Relaxed structures: F-43m GaSb(110) on Fdd2 Ag2O3(010)

3 cells of GaSb(110) on 4 of Ag2O3(010), with [1-1-2] along [001]; the film is strained by −1.0% and −3.2% in the plane and +1.5% along its normal. The learned potential PET-MAD placed the film on the substrate, for up to three pairs of terminations. DFT then relaxed up to 6 Å on each side of the interface, with the rest of the substrate held and the rest of the film rigid, and the same atoms of each slab alone.

The interface (56 Ag, 33 Ga, 84 O and 33 Sb atoms), relaxed in r2SCAN+rVV10:
206
Lattice="-7.2418 0 0 0 -10.4777 0 0 0 60.48" pbc="T T F"
O -4.629 -7.849 7.661
O -1.008 -7.849 7.661
O -6.439 -2.61 7.661
O -2.819 -2.61 7.661
Ag -6.013 -6.54 8.132
Ag -2.392 -6.54 8.132
Ag -4.203 -1.301 8.132
Ag -0.582 -1.301 8.132
O -5.64 -10.454 8.407
O -2.019 -10.454 8.407
O -3.829 -5.215 8.407
O -0.208 -5.215 8.407
Ag -4.445 -9.043 9.223
Ag -0.824 -9.043 9.223
Ag -6.256 -3.804 9.223
Ag -2.635 -3.804 9.223
O -6.669 -7.695 9.808
O -3.048 -7.695 9.808
O -4.859 -2.456 9.808
O -1.238 -2.456 9.808
O -4.042 -10.302 10.817
O -0.421 -10.302 10.817
O -5.853 -5.063 10.817
O -2.232 -5.063 10.817
Ag -3.621 -6.485 11.303
Ag 0 -6.485 11.303
Ag -5.431 -1.246 11.303
Ag -1.811 -1.246 11.303
O -4.884 -7.86 11.928
O -1.263 -7.86 11.928
O -6.694 -2.621 11.928
O -3.073 -2.621 11.928
Ag -3.643 -9.258 12.513
Ag -0.022 -9.258 12.513
Ag -5.453 -4.02 12.513
Ag -1.832 -4.02 12.513
O -4.035 -5.419 12.971
O -0.414 -5.419 12.971
O -5.845 -0.18 12.971
O -2.224 -0.18 12.971
O -6.75 -8.039 14.07
O -3.129 -8.039 14.07
O -4.94 -2.8 14.07
O -1.319 -2.8 14.07
Ag -4.522 -6.622 14.531
Ag -0.901 -6.622 14.531
Ag -6.332 -1.383 14.531
Ag -2.712 -1.383 14.531
O -5.774 -5.239 15.133
O -2.153 -5.239 15.133
O -3.964 0 15.133
O -0.343 0 15.133
Ag -6.332 -9.094 15.735
Ag -2.712 -9.094 15.735
Ag -4.522 -3.855 15.735
Ag -0.901 -3.855 15.735
O -4.94 -7.678 16.195
O -1.319 -7.678 16.195
O -6.75 -2.439 16.195
O -3.129 -2.439 16.195
O -5.845 -10.297 17.295
O -2.224 -10.297 17.295
O -4.035 -5.058 17.295
O -0.414 -5.058 17.295
Ag -5.427 -6.475 17.756
Ag -1.806 -6.475 17.756
Ag -7.238 -1.236 17.756
Ag -3.617 -1.236 17.756
O -6.679 -7.858 18.358
O -3.058 -7.858 18.358
O -4.869 -2.619 18.358
O -1.248 -2.619 18.358
Ag -5.427 -9.242 18.959
Ag -1.806 -9.242 18.959
Ag -7.238 -4.003 18.959
Ag -3.617 -4.003 18.959
O -5.845 -5.419 19.421
O -2.224 -5.419 19.421
O -4.035 -0.18 19.421
O -0.414 -0.18 19.421
O -4.94 -8.039 20.52
O -1.319 -8.039 20.52
O -6.75 -2.8 20.52
O -3.129 -2.8 20.52
Ag -6.332 -6.622 20.981
Ag -2.712 -6.622 20.981
Ag -4.522 -1.383 20.981
Ag -0.901 -1.383 20.981
O -3.964 -5.239 21.583
O -0.343 -5.239 21.583
O -5.774 0 21.583
O -2.153 0 21.583
Ag -4.522 -9.094 22.184
Ag -0.901 -9.094 22.184
Ag -6.332 -3.855 22.184
Ag -2.712 -3.855 22.184
O -6.75 -7.678 22.645
O -3.129 -7.678 22.645
O -4.94 -2.439 22.645
O -1.319 -2.439 22.645
O -4.035 -10.297 23.745
O -0.414 -10.297 23.745
O -5.845 -5.058 23.745
O -2.224 -5.058 23.745
Ag -3.659 -6.451 24.233
Ag -0.017 -6.45 24.22
Ag -5.413 -1.259 24.205
Ag -1.832 -1.23 24.195
O -6.678 -2.659 24.827
O -3.106 -2.601 24.873
O -1.273 -7.855 25.033
O -4.911 -7.82 25.088
Ag -5.445 -4.063 25.449
Ag -1.841 -4.007 25.413
Ag -7.187 -9.333 25.452
Ag -3.594 -9.288 25.469
O -5.869 -0.297 25.93
O -2.283 -0.245 25.909
O -4.163 -5.523 26.044
O -0.508 -5.468 26.014
Ag -1.746 -6.947 26.794
Ag -0.079 -1.642 26.873
Ag -5.408 -7.055 26.988
Ag -3.668 -1.593 27.095
O -3.026 -8.438 27.24
O -1.58 -3.093 27.176
O -6.751 -8.617 27.276
O -5.227 -3.219 27.264
Ag -1.612 -10.022 28.038
Ag -3.622 -4.364 28.1
Ag -0.057 -4.378 28.096
Ag -5.791 -10.192 28.341
O -2.053 -5.789 28.471
O -6.052 -6.074 28.743
O -4.44 -1.099 29.434
O -2.5 -3.039 29.907
O -0.586 -0.61 29.872
O -0.857 -8.051 29.954
Ga -2.072 -6.733 30.027
O -6.56 -3.253 29.996
Ga -4.506 -2.795 30.171
Sb -3.888 -9.656 30.251
O -3.85 -7.281 30.312
Sb -5.14 -5.756 30.422
Sb -0.888 -2.353 30.718
Ga -1.228 -9.588 30.85
Sb -1.81 -5.655 32.589
Ga -6.591 -6.545 32.691
Ga -4.484 -10.124 32.777
Sb -4.388 -2.268 32.809
Sb -6.906 -9.165 32.933
Ga -1.94 -3.092 33.127
Sb -3.249 -9.166 34.933
Ga -3 -6.534 34.878
Sb -5.497 -5.729 34.964
Ga -5.485 -3.133 35.026
Ga -0.8 -9.988 35.088
Sb -0.634 -2.128 35.119
Ga -4.299 -10.049 37.186
Sb -6.749 -9.176 37.186
Ga -6.713 -6.556 37.186
Sb -1.921 -5.684 37.186
Ga -1.885 -3.064 37.186
Sb -4.335 -2.191 37.186
Ga -0.678 -10.049 39.378
Sb -3.128 -9.176 39.379
Ga -3.092 -6.556 39.378
Sb -5.542 -5.684 39.379
Ga -5.506 -3.064 39.378
Sb -0.715 -2.191 39.379
Ga -4.299 -10.049 41.571
Sb -6.749 -9.176 41.571
Ga -6.713 -6.556 41.571
Sb -1.921 -5.684 41.571
Ga -1.885 -3.064 41.571
Sb -4.335 -2.191 41.571
Ga -0.678 -10.049 43.763
Sb -3.128 -9.176 43.764
Ga -3.092 -6.556 43.763
Sb -5.542 -5.684 43.764
Ga -5.506 -3.064 43.763
Sb -0.715 -2.191 43.764
Ga -4.299 -10.049 45.956
Sb -6.749 -9.176 45.956
Ga -6.713 -6.556 45.956
Sb -1.921 -5.684 45.956
Ga -1.885 -3.064 45.956
Sb -4.335 -2.191 45.956
Ga -0.687 -10.06 48.127
Ga -3.1 -6.568 48.127
Ga -5.514 -3.075 48.127
Sb -3.144 -9.192 48.169
Sb -5.558 -5.699 48.169
Sb -0.73 -2.207 48.169
Sb -6.736 -9.175 50.294
Sb -1.908 -5.682 50.294
Sb -4.322 -2.189 50.294
Ga -4.265 -10.035 50.443
Ga -6.679 -6.543 50.443
Ga -1.851 -3.05 50.443
Ga -1.072 -10.311 52.023
Ga -3.486 -6.818 52.023
Ga -5.9 -3.326 52.023
Sb -3.325 -9.297 52.828
Sb -5.739 -5.804 52.828
Sb -0.911 -2.312 52.828

The strained slab of F-43m GaSb(110) alone (33 Ga and 33 Sb atoms), relaxed in r2SCAN+rVV10:
66
Lattice="-7.2418 0 0 0 -10.4777 0 0 0 35.84" pbc="T T F"
Sb -3.353 -9.293 6.663
Sb -5.767 -5.8 6.663
Sb -0.939 -2.308 6.663
Ga -1.083 -10.297 7.444
Ga -3.497 -6.805 7.444
Ga -5.911 -3.312 7.444
Ga -4.286 -10.027 9.053
Ga -6.7 -6.535 9.053
Ga -1.872 -3.043 9.053
Sb -6.756 -9.166 9.194
Sb -1.929 -5.673 9.194
Sb -4.343 -2.18 9.194
Sb -3.169 -9.186 11.314
Sb -5.583 -5.693 11.313
Sb -0.755 -2.201 11.313
Ga -0.71 -10.053 11.37
Ga -3.124 -6.561 11.37
Ga -5.538 -3.068 11.37
Ga -4.321 -10.041 13.534
Sb -6.771 -9.169 13.534
Ga -6.735 -6.549 13.534
Sb -1.944 -5.676 13.534
Ga -1.907 -3.056 13.534
Sb -4.358 -2.184 13.534
Ga -0.7 -10.041 15.727
Sb -3.151 -9.169 15.727
Ga -3.114 -6.549 15.727
Sb -5.564 -5.676 15.727
Ga -5.528 -3.056 15.727
Sb -0.737 -2.184 15.727
Ga -4.321 -10.041 17.919
Sb -6.771 -9.169 17.919
Ga -6.735 -6.549 17.919
Sb -1.944 -5.676 17.919
Ga -1.907 -3.056 17.919
Sb -4.358 -2.184 17.919
Ga -0.7 -10.041 20.112
Sb -3.151 -9.169 20.112
Ga -3.114 -6.549 20.112
Sb -5.564 -5.676 20.112
Ga -5.528 -3.056 20.112
Sb -0.737 -2.184 20.112
Ga -4.321 -10.041 22.304
Sb -6.771 -9.169 22.304
Ga -6.735 -6.549 22.304
Sb -1.944 -5.676 22.304
Ga -1.907 -3.056 22.304
Sb -4.358 -2.184 22.304
Ga -0.709 -10.052 24.475
Sb -3.167 -9.184 24.518
Ga -3.123 -6.56 24.475
Sb -5.58 -5.692 24.518
Ga -5.537 -3.067 24.475
Sb -0.752 -2.199 24.518
Sb -6.758 -9.167 26.642
Sb -1.93 -5.674 26.642
Sb -4.344 -2.182 26.642
Ga -4.287 -10.027 26.791
Ga -6.701 -6.535 26.791
Ga -1.873 -3.042 26.791
Ga -1.094 -10.303 28.371
Ga -3.508 -6.811 28.371
Ga -5.922 -3.318 28.371
Sb -3.347 -9.289 29.176
Sb -5.761 -5.796 29.176
Sb -0.933 -2.304 29.176
